Relaxed surfaces of Pt2Te3 (R-3m)

Miller indices refer to the conventional cell with roughly a = 4.0 Å, c = 50.9 Å. A slab's termination, or an adsorbate's site, needn't be the most stable one. Unless it was free, the lattice is the bulk crystal's, which may come from another functional.

A (0001) slab (4 Pt and 6 Te atoms), relaxed in RPBE:
10
Lattice="4.0118 0 0 -2.0059 3.4743 0 0 0 28.9491" pbc="T T F"
Te 0 0 6.556
Pt 0 2.316 7.976
Te 2.006 1.158 9.383
Te 0 0 12.466
Pt 0 2.316 13.719
Pt 2.006 1.158 15.23
Te 0 0 16.483
Te 0 2.316 19.566
Pt 2.006 1.158 20.973
Te 0 0 22.393

A (0001) slab with O added as an adsorbate (1 O, 12 Pt and 18 Te atoms), relaxed in RPBE with the first 21 atoms held:
31
Lattice="0 6.9487 0 -6.0177 3.4743 0 0 0 28.9491" pbc="T T F"
Te 0 0 5.306
Te -2.006 3.474 5.306
Te -4.012 6.949 5.306
Pt -4.012 2.316 6.726
Pt 0 2.316 6.726
Pt -2.006 5.791 6.726
Te -2.006 1.158 8.133
Te -4.012 4.632 8.133
Te 0 4.632 8.133
Te 0 0 11.216
Te -2.006 3.474 11.216
Te -4.012 6.949 11.216
Pt -4.012 2.316 12.469
Pt 0 2.316 12.469
Pt -2.006 5.791 12.469
Pt -2.006 1.158 13.98
Pt -4.012 4.632 13.98
Pt 0 4.632 13.98
Te 0 0 15.233
Te -2.006 3.474 15.233
Te -4.012 6.949 15.233
Te -0.045 2.27 18.362
Te -2.034 5.774 18.361
Te -4.075 9.249 18.362
Pt -4.033 4.62 19.793
Pt -0.047 4.576 19.795
Pt -2.078 8.094 19.795
Te -0.048 6.921 21.092
Te -2.054 3.448 21.218
Te -4.059 6.92 21.218
O -0.067 6.91 22.934

A (0001) slab with O added as an adsorbate (1 O, 12 Pt and 18 Te atoms), relaxed in RPBE with the first 21 atoms held:
31
Lattice="0 6.9487 0 -6.0177 3.4743 0 0 0 28.9491" pbc="T T F"
Te 0 0 5.306
Te -2.006 3.474 5.306
Te -4.012 6.949 5.306
Pt -4.012 2.316 6.726
Pt 0 2.316 6.726
Pt -2.006 5.791 6.726
Te -2.006 1.158 8.133
Te -4.012 4.632 8.133
Te 0 4.632 8.133
Te 0 0 11.216
Te -2.006 3.474 11.216
Te -4.012 6.949 11.216
Pt -4.012 2.316 12.469
Pt 0 2.316 12.469
Pt -2.006 5.791 12.469
Pt -2.006 1.158 13.98
Pt -4.012 4.632 13.98
Pt 0 4.632 13.98
Te 0 0 15.233
Te -2.006 3.474 15.233
Te -4.012 6.949 15.233
Te -3.787 2.186 18.064
Te -1.87 5.623 18.338
Te -5.805 5.756 18.338
Pt -1.873 1.081 19.603
Pt -3.887 4.446 19.673
Pt -5.794 8.092 19.673
Te -5.926 3.421 21.081
Te -2.137 3.208 21.244
Te -3.847 7.195 21.244
O -3.445 1.989 22.302
